Relaxed structures from a DFT study of Pd on Cu's site at the 1/2⟨110⟩ edge dislocation in Cu (Fm-3m)

They can include metastable forms and reference structures, such as a clean host or a free molecule. Learned potentials proposed many of the starting structures, and made any amorphous part.

The defect in the dipole's cell (Cu743Pd), relaxed in PBEsol with the first 506 atoms held:
744
Lattice="39.2928 0 0 0.0652 24.6673 2.1821 0 0 8.7284" pbc="T T T"
Cu 5.089 1.185 0.643
Cu 7.713 1.241 0.63
Cu 12.999 1.242 0.629
Cu 15.63 1.194 0.639
Cu 10.354 1.254 0.627
Cu 18.799 7.198 0.646
Cu 23.487 0.863 0.704
Cu 20.872 0.974 0.684
Cu 18.251 1.096 0.66
Cu 4.413 7.314 0.707
Cu 16.393 7.328 0.745
Cu 6.801 7.376 0.841
Cu 14.007 7.36 0.882
Cu 9.194 7.347 0.952
Cu 11.606 7.337 0.968
Cu 11.69 3.262 1.247
Cu 1.09 3.043 1.344
Cu 19.637 3.057 1.338
Cu 3.714 3.163 1.313
Cu 6.355 3.248 1.277
Cu 14.358 3.248 1.267
Cu 17.007 3.177 1.303
Cu 9.016 3.266 1.251
Cu 25.071 9.005 1.345
Cu 27.552 8.967 1.328
Cu 30.038 8.955 1.322
Cu 32.524 8.962 1.328
Cu 35.009 8.998 1.342
Cu 27.433 2.8 1.384
Cu 22.25 2.94 1.364
Cu 24.846 2.852 1.379
Cu 22.6 9.085 1.366
Cu 37.483 9.075 1.36
Cu 0.648 9.191 1.385
Cu 20.147 9.207 1.397
Cu 3.089 9.328 1.43
Cu 17.708 9.346 1.448
Cu 22.742 15.31 1.433
Cu 5.526 9.432 1.498
Cu 15.269 9.433 1.52
Cu 20.303 15.45 1.482
Cu 5.437 15.64 1.531
Cu 15.375 15.643 1.532
Cu 17.848 15.568 1.511
Cu 7.921 15.679 1.546
Cu 12.893 15.679 1.548
Cu 10.399 9.442 1.607
Cu 12.832 9.444 1.587
Cu 7.966 9.455 1.571
Cu 10.407 15.689 1.554
Cu 10.356 5.27 1.825
Cu 13.034 5.269 1.841
Cu 4.961 5.233 1.935
Cu 15.742 5.24 1.909
Cu 7.671 5.276 1.856
Cu 21.044 5.02 2.031
Cu 38.989 5.01 2.039
Cu 2.3 5.124 2.001
Cu 18.425 5.138 1.986
Cu 28.745 4.833 2.072
Cu 31.298 4.831 2.073
Cu 23.625 4.925 2.056
Cu 26.189 4.862 2.068
Cu 33.853 4.858 2.071
Cu 36.414 4.918 2.061
Cu 23.883 11.112 2.106
Cu 26.346 11.054 2.075
Cu 21.429 11.22 2.137
Cu 24.061 17.325 2.143
Cu 1.818 11.341 2.164
Cu 18.982 11.357 2.171
Cu 4.266 11.46 2.203
Cu 6.72 11.522 2.248
Cu 16.533 11.468 2.212
Cu 21.652 17.459 2.234
Cu 24.803 23.457 2.235
Cu 22.181 23.559 2.213
Cu 19.561 23.681 2.189
Cu 3.9 23.779 2.171
Cu 16.947 23.789 2.17
Cu 6.506 23.856 2.16
Cu 9.114 23.892 2.158
Cu 11.727 23.894 2.159
Cu 14.338 23.862 2.16
Cu 9.175 11.532 2.286
Cu 11.625 11.528 2.291
Cu 14.078 11.518 2.26
Cu 19.193 17.585 2.266
Cu 6.636 17.729 2.274
Cu 14.188 17.732 2.275
Cu 16.699 17.677 2.273
Cu 9.154 17.755 2.276
Cu 11.671 17.755 2.277
Cu 3.779 1.138 2.835
Cu 6.399 1.22 2.817
Cu 14.316 1.224 2.814
Cu 16.941 1.15 2.831
Cu 9.031 1.251 2.81
Cu 11.678 1.251 2.809
Cu 24.998 6.94 2.784
Cu 27.512 6.899 2.781
Cu 30.03 6.886 2.78
Cu 32.547 6.896 2.782
Cu 35.064 6.934 2.784
Cu 22.495 7.017 2.787
Cu 37.572 7.008 2.784
Cu 0.765 7.115 2.794
Cu 20.02 7.13 2.805
Cu 3.209 7.248 2.841
Cu 25.143 13.148 2.826
Cu 24.791 0.82 2.893
Cu 22.18 0.915 2.877
Cu 19.562 1.036 2.854
Cu 17.591 7.269 2.869
Cu 22.69 13.235 2.871
Cu 20.244 13.369 2.907
Cu 3.01 13.484 2.937
Cu 17.794 13.494 2.938
Cu 5.608 7.36 2.953
Cu 15.2 7.36 2.996
Cu 5.47 13.57 2.965
Cu 7.936 13.607 2.993
Cu 10.403 13.612 3.007
Cu 12.869 13.604 2.997
Cu 15.334 13.572 2.97
Cu 20.692 19.578 3.042
Cu 18.099 19.684 3.009
Cu 5.306 19.753 2.991
Cu 7.864 19.8 2.985
Cu 10.417 19.815 2.985
Cu 12.971 19.803 2.987
Cu 15.529 19.76 2.993
Cu 12.81 7.347 3.118
Cu 7.995 7.365 3.088
Cu 23.334 19.458 3.099
Cu 10.399 7.336 3.155
Cu 7.683 3.263 3.444
Cu 10.353 3.264 3.428
Cu 13.026 3.259 3.437
Cu 20.946 2.996 3.534
Cu 2.4 3.104 3.512
Cu 18.324 3.12 3.504
Cu 5.032 3.214 3.477
Cu 15.685 3.222 3.467
Cu 23.833 9.04 3.537
Cu 26.311 8.982 3.518
Cu 28.795 8.958 3.506
Cu 31.281 8.956 3.506
Cu 33.767 8.975 3.517
Cu 36.248 9.031 3.533
Cu 26.14 2.821 3.565
Cu 23.549 2.892 3.555
Cu 21.371 9.142 3.562
Cu 38.715 9.129 3.553
Cu 1.87 9.259 3.587
Cu 18.926 9.278 3.602
Cu 4.307 9.389 3.643
Cu 23.96 15.253 3.582
Cu 21.523 15.38 3.643
Cu 14.05 9.445 3.74
Cu 16.489 9.4 3.664
Cu 6.747 9.452 3.719
Cu 19.077 15.513 3.68
Cu 4.199 15.605 3.705
Cu 16.613 15.611 3.704
Cu 6.678 15.664 3.721
Cu 9.164 15.687 3.733
Cu 11.65 15.686 3.735
Cu 14.135 15.665 3.723
Cu 22.108 21.536 3.732
Cu 19.487 21.659 3.703
Cu 6.545 21.821 3.673
Cu 14.296 21.827 3.674
Cu 16.885 21.76 3.683
Cu 9.128 21.856 3.671
Cu 11.711 21.858 3.672
Cu 9.183 9.448 3.778
Cu 11.615 9.441 3.786
Cu 9.018 5.274 4.016
Cu 11.693 5.269 4.009
Cu 17.093 5.196 4.133
Cu 6.315 5.265 4.074
Cu 14.385 5.262 4.051
Cu 24.909 4.889 4.246
Cu 35.132 4.884 4.25
Cu 22.338 4.968 4.228
Cu 37.699 4.961 4.234
Cu 0.993 5.065 4.204
Cu 19.741 5.077 4.194
Cu 3.622 5.183 4.154
Cu 27.579 11.041 4.244
Cu 27.468 4.844 4.253
Cu 30.021 4.828 4.255
Cu 32.575 4.841 4.255
Cu 25.114 11.077 4.273
Cu 22.654 11.16 4.304
Cu 20.205 11.288 4.336
Cu 5.203 23.822 4.347
Cu 15.642 23.831 4.346
Cu 7.809 23.879 4.34
Cu 10.42 23.897 4.341
Cu 13.033 23.882 4.341
Cu 3.041 11.406 4.365
Cu 17.758 11.419 4.373
Cu 5.492 11.499 4.407
Cu 15.305 11.501 4.418
Cu 22.862 17.388 4.38
Cu 20.428 17.526 4.438
Cu 23.492 23.503 4.407
Cu 20.87 23.62 4.383
Cu 18.253 23.739 4.361
Cu 7.948 11.531 4.452
Cu 10.4 11.53 4.475
Cu 12.851 11.526 4.461
Cu 17.949 17.636 4.453
Cu 5.379 17.704 4.455
Cu 7.895 17.745 4.457
Cu 12.93 17.747 4.459
Cu 15.445 17.709 4.456
Cu 10.413 17.758 4.459
Cu 20.872 0.974 5.048
Cu 18.251 1.096 5.024
Cu 5.089 1.185 5.007
Cu 7.713 1.241 4.994
Cu 12.999 1.242 4.993
Cu 15.63 1.194 5.003
Cu 10.354 1.254 4.991
Cu 26.254 6.915 4.964
Cu 28.771 6.889 4.962
Cu 31.288 6.888 4.963
Cu 33.806 6.911 4.966
Cu 23.744 6.974 4.967
Cu 36.32 6.966 4.966
Cu 21.253 7.069 4.975
Cu 38.819 7.058 4.969
Cu 1.993 7.179 4.992
Cu 18.799 7.198 5.011
Cu 23.916 13.183 5.031
Cu 23.487 0.863 5.068
Cu 4.413 7.314 5.071
Cu 16.393 7.328 5.109
Cu 21.467 13.3 5.072
Cu 19.02 13.436 5.105
Cu 4.239 13.533 5.133
Cu 16.565 13.54 5.136
Cu 6.801 7.376 5.206
Cu 14.007 7.36 5.246
Cu 6.703 13.594 5.162
Cu 9.17 13.612 5.185
Cu 11.636 13.61 5.187
Cu 14.101 13.593 5.167
Cu 22.005 19.517 5.248
Cu 19.391 19.634 5.205
Cu 16.812 19.727 5.182
Cu 6.586 19.781 5.169
Cu 9.141 19.811 5.166
Cu 11.694 19.812 5.167
Cu 14.249 19.785 5.171
Cu 9.194 7.347 5.316
Cu 11.606 7.337 5.332
Cu 6.355 3.248 5.641
Cu 14.358 3.248 5.632
Cu 9.016 3.266 5.615
Cu 11.69 3.262 5.612
Cu 27.433 2.8 5.749
Cu 22.25 2.94 5.728
Cu 24.846 2.852 5.743
Cu 1.09 3.043 5.708
Cu 19.637 3.057 5.702
Cu 3.714 3.163 5.677
Cu 17.007 3.177 5.668
Cu 25.071 9.005 5.709
Cu 27.552 8.967 5.693
Cu 30.038 8.955 5.686
Cu 32.524 8.962 5.692
Cu 35.009 8.998 5.707
Cu 22.6 9.085 5.73
Cu 37.483 9.075 5.724
Cu 0.648 9.191 5.75
Cu 20.147 9.207 5.761
Cu 3.089 9.328 5.794
Cu 17.708 9.346 5.812
Cu 22.742 15.31 5.798
Cu 20.303 15.45 5.846
Cu 5.526 9.432 5.862
Cu 15.269 9.433 5.884
Cu 7.966 9.455 5.936
Cu 5.437 15.64 5.896
Cu 15.375 15.643 5.896
Cu 17.848 15.568 5.875
Cu 7.921 15.679 5.91
Cu 10.407 15.689 5.918
Cu 12.893 15.679 5.912
Cu 23.424 21.477 5.933
Cu 20.795 21.598 5.898
Cu 18.184 21.713 5.874
Cu 5.251 21.791 5.859
Cu 7.837 21.843 5.854
Cu 13.003 21.847 5.855
Cu 15.589 21.798 5.86
Cu 10.42 21.861 5.854
Cu 10.399 9.442 5.971
Cu 12.832 9.444 5.951
Cu 7.671 5.276 6.22
Cu 10.356 5.27 6.189
Cu 13.034 5.268 6.205
Cu 18.425 5.138 6.35
Cu 4.961 5.233 6.299
Cu 15.742 5.24 6.273
Cu 28.745 4.833 6.436
Cu 31.298 4.831 6.437
Cu 23.625 4.925 6.421
Cu 26.189 4.862 6.432
Cu 33.853 4.858 6.435
Cu 36.414 4.918 6.425
Cu 21.044 5.02 6.395
Cu 38.989 5.01 6.403
Cu 2.3 5.124 6.365
Cu 26.346 11.054 6.439
Cu 23.883 11.112 6.471
Cu 21.429 11.22 6.501
Cu 1.818 11.341 6.528
Cu 18.982 11.357 6.535
Cu 24.061 17.325 6.507
Cu 3.9 23.779 6.536
Cu 16.947 23.789 6.534
Cu 6.506 23.856 6.524
Cu 9.114 23.892 6.523
Cu 11.727 23.894 6.523
Cu 14.338 23.862 6.525
Cu 4.266 11.46 6.567
Cu 6.72 11.522 6.612
Cu 9.175 11.532 6.65
Cu 14.078 11.518 6.624
Cu 16.533 11.468 6.577
Cu 21.652 17.459 6.599
Cu 19.193 17.585 6.631
Cu 6.636 17.729 6.638
Cu 14.188 17.732 6.639
Cu 16.699 17.677 6.637
Cu 9.154 17.755 6.641
Cu 11.671 17.755 6.642
Cu 24.803 23.457 6.599
Cu 22.181 23.559 6.577
Cu 19.561 23.681 6.553
Cu 11.625 11.528 6.655
Cu 24.998 6.94 7.148
Cu 27.512 6.899 7.145
Cu 30.03 6.886 7.144
Cu 32.547 6.896 7.146
Cu 35.064 6.934 7.148
Cu 37.572 7.008 7.148
Cu 22.18 0.915 7.241
Cu 19.562 1.036 7.218
Cu 3.779 1.138 7.199
Cu 6.399 1.22 7.181
Cu 14.316 1.224 7.178
Cu 16.941 1.15 7.195
Cu 9.031 1.251 7.173
Cu 11.678 1.251 7.173
Cu 22.495 7.017 7.151
Cu 0.765 7.115 7.157
Cu 20.02 7.13 7.168
Cu 3.209 7.248 7.204
Cu 17.591 7.269 7.233
Cu 25.143 13.148 7.19
Cu 22.69 13.235 7.235
Cu 24.791 0.82 7.256
Cu 5.608 7.36 7.316
Cu 20.244 13.369 7.271
Cu 3.01 13.484 7.302
Cu 17.794 13.494 7.303
Cu 5.47 13.57 7.33
Cu 15.334 13.572 7.334
Cu 7.864 19.8 7.349
Cu 10.417 19.815 7.349
Cu 15.2 7.36 7.36
Cu 7.936 13.607 7.357
Cu 10.403 13.612 7.371
Cu 12.869 13.604 7.362
Cu 20.692 19.578 7.406
Cu 18.099 19.684 7.374
Cu 5.306 19.753 7.355
Cu 12.971 19.803 7.351
Cu 15.529 19.76 7.357
Cu 10.399 7.336 7.519
Cu 12.809 7.347 7.482
Cu 7.995 7.365 7.452
Cu 23.334 19.458 7.463
Cu 5.032 3.214 7.841
Cu 15.685 3.222 7.83
Cu 7.683 3.263 7.808
Cu 10.353 3.264 7.792
Cu 13.026 3.259 7.801
Cu 26.14 2.821 7.929
Cu 23.549 2.892 7.919
Cu 20.946 2.996 7.898
Cu 2.4 3.104 7.875
Cu 18.324 3.12 7.868
Cu 23.833 9.04 7.901
Cu 26.311 8.982 7.882
Cu 28.795 8.958 7.869
Cu 31.281 8.956 7.869
Cu 33.767 8.975 7.881
Cu 36.248 9.031 7.896
Cu 21.371 9.142 7.926
Cu 38.715 9.129 7.917
Cu 23.96 15.253 7.947
Cu 1.87 9.259 7.951
Cu 18.926 9.278 7.965
Cu 4.307 9.389 8.007
Cu 16.489 9.4 8.028
Cu 21.523 15.379 8.007
Cu 19.077 15.513 8.045
Cu 6.545 21.821 8.037
Cu 14.296 21.827 8.038
Cu 16.885 21.76 8.048
Cu 9.128 21.856 8.036
Cu 11.711 21.858 8.036
Cu 9.183 9.448 8.142
Cu 14.05 9.445 8.104
Cu 6.747 9.452 8.083
Cu 4.199 15.605 8.07
Cu 16.613 15.611 8.069
Cu 6.678 15.664 8.086
Cu 9.164 15.687 8.098
Cu 11.65 15.686 8.099
Cu 14.135 15.665 8.088
Cu 22.108 21.536 8.097
Cu 19.487 21.659 8.067
Cu 11.615 9.441 8.15
Cu 6.315 5.265 8.438
Cu 9.018 5.274 8.38
Cu 11.693 5.269 8.373
Cu 14.385 5.262 8.414
Cu 3.622 5.183 8.518
Cu 17.093 5.196 8.497
Cu 27.468 4.844 8.616
Cu 30.021 4.828 8.618
Cu 32.575 4.841 8.619
Cu 24.909 4.889 8.609
Cu 35.132 4.884 8.613
Cu 22.338 4.968 8.592
Cu 37.699 4.961 8.597
Cu 0.993 5.065 8.568
Cu 19.741 5.077 8.558
Cu 27.579 11.041 8.608
Cu 25.114 11.077 8.637
Cu 22.654 11.16 8.668
Cu 20.205 11.288 8.699
Cu 3.041 11.406 8.729
Cu 17.758 11.419 8.737
Cu 22.862 17.388 8.744
Cu 20.87 23.62 8.748
Cu 18.253 23.739 8.725
Cu 5.203 23.822 8.711
Cu 15.642 23.831 8.711
Cu 7.809 23.879 8.705
Cu 10.42 23.897 8.706
Cu 13.033 23.882 8.706
Cu 5.492 11.499 8.771
Cu 7.948 11.531 8.816
Cu 10.4 11.53 8.839
Cu 12.851 11.526 8.825
Cu 15.305 11.501 8.782
Cu 20.428 17.526 8.803
Cu 17.949 17.636 8.818
Cu 5.379 17.704 8.82
Cu 7.895 17.745 8.822
Cu 12.93 17.747 8.823
Cu 15.445 17.709 8.821
Cu 10.413 17.758 8.824
Cu 23.492 23.503 8.771
Cu 26.254 6.915 9.328
Cu 28.771 6.889 9.326
Cu 31.288 6.888 9.327
Cu 33.806 6.911 9.329
Cu 23.744 6.974 9.331
Cu 36.32 6.966 9.33
Cu 21.253 7.069 9.338
Cu 38.819 7.058 9.332
Cu 1.993 7.179 9.356
Cu 23.916 13.183 9.396
Cu 21.467 13.3 9.436
Cu 19.02 13.436 9.47
Cu 4.239 13.533 9.498
Cu 16.565 13.54 9.501
Cu 6.703 13.594 9.527
Cu 9.17 13.612 9.549
Cu 14.101 13.593 9.532
Cu 16.812 19.727 9.546
Cu 6.586 19.781 9.534
Cu 9.141 19.811 9.531
Cu 11.694 19.812 9.532
Cu 14.249 19.785 9.536
Cu 11.636 13.61 9.552
Cu 22.005 19.517 9.613
Cu 19.391 19.634 9.57
Cu 18.184 21.713 10.239
Cu 5.251 21.791 10.224
Cu 7.837 21.843 10.218
Cu 13.003 21.847 10.22
Cu 15.589 21.798 10.224
Cu 10.42 21.861 10.219
Cu 23.424 21.477 10.297
Cu 20.795 21.598 10.263
Cu 26.095 0.787 0.714
Cu 28.707 0.751 0.714
Cu 31.318 0.752 0.714
Cu 33.928 0.786 0.712
Cu 36.536 0.861 0.702
Cu 39.146 0.965 0.685
Cu 2.471 1.083 0.664
Cu 30.015 2.784 1.384
Cu 32.599 2.799 1.384
Cu 35.184 2.848 1.379
Cu 37.777 2.933 1.366
Cu 25.179 15.216 1.362
Cu 34.924 15.191 1.373
Cu 37.358 15.31 1.445
Cu 0.507 15.442 1.488
Cu 2.964 15.559 1.514
Cu 28.842 17.305 1.913
Cu 31.25 17.3 1.918
Cu 33.63 17.2 2.009
Cu 26.446 17.282 2.006
Cu 28.811 11.034 2.053
Cu 31.276 11.028 2.054
Cu 33.744 11.042 2.076
Cu 36.21 11.099 2.104
Cu 38.666 11.208 2.131
Cu 36.022 17.331 2.17
Cu 38.45 17.455 2.246
Cu 27.431 23.405 2.246
Cu 30.077 23.389 2.244
Cu 32.716 23.405 2.24
Cu 35.348 23.46 2.227
Cu 37.967 23.555 2.209
Cu 1.291 23.672 2.19
Cu 1.626 17.575 2.269
Cu 4.124 17.669 2.273
Cu 27.597 13.119 2.782
Cu 30.047 13.114 2.764
Cu 32.498 13.103 2.786
Cu 34.956 13.129 2.831
Cu 27.398 0.766 2.897
Cu 30.009 0.752 2.898
Cu 32.624 0.764 2.896
Cu 35.231 0.818 2.89
Cu 37.843 0.912 2.878
Cu 1.163 1.026 2.858
Cu 37.41 13.224 2.871
Cu 0.561 13.359 2.908
Cu 0.159 19.57 3.035
Cu 2.742 19.674 3.006
Cu 36.844 19.462 3.078
Cu 26.036 19.385 3.181
Cu 28.73 19.376 3.227
Cu 31.388 19.375 3.226
Pd 34.117 19.363 3.171
Cu 39.079 2.987 3.538
Cu 26.399 15.2 3.506
Cu 28.834 15.202 3.456
Cu 31.266 15.197 3.458
Cu 33.7 15.169 3.519
Cu 28.723 2.789 3.567
Cu 31.308 2.786 3.567
Cu 33.891 2.818 3.565
Cu 36.479 2.886 3.556
Cu 36.146 15.234 3.592
Cu 38.579 15.375 3.65
Cu 1.734 15.504 3.685
Cu 38.049 21.538 3.727
Cu 1.364 21.651 3.703
Cu 3.959 21.751 3.683
Cu 24.743 21.429 3.769
Cu 27.398 21.387 3.801
Cu 30.063 21.387 3.809
Cu 32.714 21.413 3.805
Cu 35.435 21.46 3.769
Cu 27.642 17.294 4.131
Cu 30.051 17.308 4.084
Cu 32.46 17.281 4.145
Cu 30.044 11.031 4.232
Cu 32.51 11.033 4.246
Cu 34.978 11.064 4.273
Cu 37.439 11.148 4.3
Cu 0.596 11.274 4.329
Cu 34.852 17.219 4.308
Cu 25.254 17.288 4.257
Cu 37.24 17.39 4.396
Cu 0.389 17.518 4.443
Cu 26.114 23.426 4.424
Cu 28.747 23.398 4.43
Cu 31.388 23.404 4.43
Cu 34.034 23.426 4.417
Cu 36.666 23.51 4.405
Cu 39.28 23.615 4.383
Cu 2.598 23.729 4.362
Cu 2.872 17.626 4.454
Cu 39.147 0.965 5.05
Cu 2.471 1.084 5.029
Cu 26.37 13.128 4.984
Cu 28.823 13.116 4.95
Cu 31.273 13.111 4.953
Cu 33.727 13.111 4.991
Cu 36.184 13.168 5.035
Cu 31.321 0.747 5.077
Cu 26.094 0.788 5.079
Cu 28.704 0.753 5.08
Cu 33.928 0.782 5.075
Cu 36.533 0.856 5.065
Cu 38.631 13.291 5.072
Cu 1.785 13.424 5.106
Cu 38.154 19.513 5.238
Cu 1.457 19.624 5.201
Cu 4.027 19.718 5.179
Cu 24.678 19.411 5.322
Cu 35.514 19.391 5.328
Cu 27.384 19.376 5.393
Cu 30.054 19.375 5.416
Cu 32.714 19.369 5.416
Cu 30.049 15.201 5.631
Cu 30.017 2.782 5.748
Cu 32.599 2.797 5.748
Cu 35.184 2.847 5.743
Cu 37.776 2.932 5.729
Cu 25.179 15.216 5.726
Cu 27.617 15.198 5.657
Cu 32.483 15.188 5.665
Cu 34.923 15.189 5.747
Cu 37.361 15.304 5.806
Cu 0.508 15.441 5.852
Cu 2.964 15.559 5.879
Cu 34.082 21.38 5.944
Cu 36.735 21.476 5.927
Cu 0.06 21.594 5.898
Cu 2.663 21.704 5.874
Cu 26.068 21.4 5.969
Cu 28.73 21.385 5.992
Cu 31.394 21.385 5.991
Cu 28.842 17.304 6.277
Cu 31.252 17.296 6.282
Cu 28.811 11.034 6.417
Cu 31.277 11.031 6.418
Cu 33.744 11.043 6.441
Cu 26.446 17.281 6.37
Cu 33.648 17.265 6.394
Cu 36.21 11.1 6.469
Cu 38.665 11.209 6.496
Cu 36.04 17.31 6.539
Cu 38.456 17.454 6.609
Cu 1.627 17.576 6.634
Cu 4.124 17.669 6.637
Cu 27.428 23.407 6.611
Cu 30.069 23.395 6.613
Cu 32.721 23.396 6.599
Cu 35.345 23.45 6.587
Cu 37.969 23.555 6.576
Cu 1.293 23.673 6.555
Cu 27.596 13.118 7.146
Cu 30.046 13.112 7.127
Cu 37.839 0.908 7.24
Cu 1.162 1.024 7.222
Cu 32.499 13.109 7.15
Cu 34.957 13.132 7.198
Cu 37.408 13.227 7.236
Cu 30.014 0.745 7.259
Cu 27.4 0.765 7.262
Cu 32.624 0.762 7.259
Cu 35.231 0.817 7.253
Cu 0.561 13.359 7.272
Cu 36.834 19.451 7.447
Cu 0.162 19.57 7.399
Cu 2.743 19.674 7.371
Cu 26.035 19.384 7.545
Cu 34.123 19.374 7.522
Cu 28.724 19.375 7.593
Cu 31.393 19.367 7.588
Cu 28.831 15.2 7.819
Cu 31.261 15.189 7.821
Cu 28.725 2.787 7.93
Cu 31.307 2.786 7.931
Cu 33.891 2.818 7.929
Cu 36.479 2.886 7.92
Cu 39.078 2.986 7.902
Cu 26.399 15.2 7.871
Cu 33.701 15.184 7.883
Cu 36.143 15.242 7.962
Cu 38.579 15.374 8.014
Cu 1.733 15.504 8.05
Cu 3.958 21.751 8.048
Cu 24.744 21.429 8.134
Cu 32.748 21.374 8.143
Cu 35.407 21.425 8.111
Cu 38.042 21.533 8.093
Cu 1.363 21.651 8.067
Cu 27.397 21.387 8.165
Cu 30.068 21.381 8.176
Cu 30.045 17.305 8.449
Cu 27.64 17.293 8.495
Cu 32.448 17.266 8.501
Cu 30.043 11.029 8.596
Cu 32.51 11.032 8.609
Cu 34.978 11.064 8.637
Cu 25.253 17.288 8.622
Cu 34.837 17.276 8.647
Cu 37.44 11.149 8.664
Cu 0.596 11.275 8.694
Cu 39.276 23.613 8.747
Cu 2.597 23.729 8.727
Cu 37.238 17.386 8.764
Cu 0.388 17.519 8.809
Cu 2.872 17.626 8.819
Cu 26.114 23.426 8.789
Cu 28.75 23.395 8.794
Cu 31.402 23.388 8.788
Cu 34.034 23.421 8.777
Cu 36.655 23.499 8.764
Cu 26.37 13.128 9.349
Cu 28.822 13.115 9.315
Cu 31.27 13.103 9.315
Cu 33.727 13.108 9.353
Cu 36.185 13.169 9.4
Cu 38.631 13.293 9.437
Cu 1.784 13.424 9.47
Cu 4.027 19.718 9.543
Cu 35.512 19.411 9.634
Cu 38.152 19.512 9.599
Cu 1.455 19.624 9.566
Cu 24.679 19.411 9.686
Cu 32.741 19.355 9.713
Cu 27.386 19.376 9.759
Cu 30.064 19.374 9.776
Cu 27.616 15.198 10.022
Cu 30.047 15.201 9.996
Cu 32.474 15.165 10.023
Cu 2.661 21.704 10.239
Cu 26.069 21.399 10.334
Cu 31.416 21.374 10.346
Cu 34.079 21.41 10.301
Cu 36.727 21.479 10.286
Cu 0.058 21.593 10.261
Cu 28.734 21.382 10.354
